Relaxed surfaces of CuNiGe4Y3Lu3 (P2/c)

Miller indices refer to the conventional cell with roughly a = 8.9 Å, b = 10.6 Å, c = 5.7 Å, beta = 107.7°. A slab's termination, or an adsorbate's site, needn't be the most stable one. Unless it was free, the lattice is the bulk crystal's, which may come from another functional.

A (010) slab with N added as an adsorbate (2 Cu, 8 Ge, 6 Lu, 1 N, 2 Ni and 6 Y atoms), relaxed in RPBE with the first 12 atoms held:
25
Lattice="5.7915 0 0 -2.8317 8.683 0 0 0 23.6615" pbc="T T F"
Y 1.448 0 6.483
Y 4.352 2.852 6.534
Y 1.504 5.831 6.534
Ge 1.443 2.938 7.101
Ge -1.379 5.745 7.101
Cu 4.344 0 7.157
Ni 0.032 4.342 8.695
Ge 2.984 1.381 8.779
Ge 2.871 7.302 8.779
Lu 0.097 1.528 9.422
Lu -0.033 7.155 9.422
Lu 2.928 4.342 9.523
Lu 2.998 1.542 11.739
Lu 0.08 4.415 11.673
Lu 2.851 7.135 11.772
Ge -0.038 7.325 12.274
Ge 0.088 1.431 12.432
Ni 2.973 4.321 12.467
Cu 1.383 0.1 13.94
Ge 4.412 2.975 14.063
Ge 1.732 5.772 14.124
Y 1.531 2.965 14.625
Y -1.144 6.039 14.914
Y 1.308 8.615 14.862
N -0.641 8.043 15.531

A (010) slab (2 Cu, 8 Ge, 6 Lu, 2 Ni and 6 Y atoms), relaxed in RPBE with the first 12 atoms held:
24
Lattice="5.7915 0 0 -2.8317 8.683 0 0 0 23.6615" pbc="T T F"
Y 1.448 0 6.483
Y 4.352 2.852 6.534
Y 1.504 5.831 6.534
Ge 1.443 2.938 7.101
Ge -1.379 5.745 7.101
Cu 4.344 0 7.157
Ni 0.032 4.342 8.695
Ge 2.984 1.381 8.779
Ge 2.871 7.302 8.779
Lu 0.097 1.528 9.422
Lu -0.033 7.155 9.422
Lu 2.928 4.342 9.523
Lu 0.052 4.345 11.636
Lu 3 1.525 11.737
Lu 2.859 7.147 11.737
Ge 0.093 1.379 12.387
Ge -0.031 7.312 12.384
Ni 2.941 4.344 12.466
Cu 1.458 0.004 14.024
Ge 4.352 2.938 14.057
Ge 1.535 5.748 14.07
Y 1.47 2.855 14.627
Y -1.376 5.83 14.63
Y 1.518 8.682 14.69
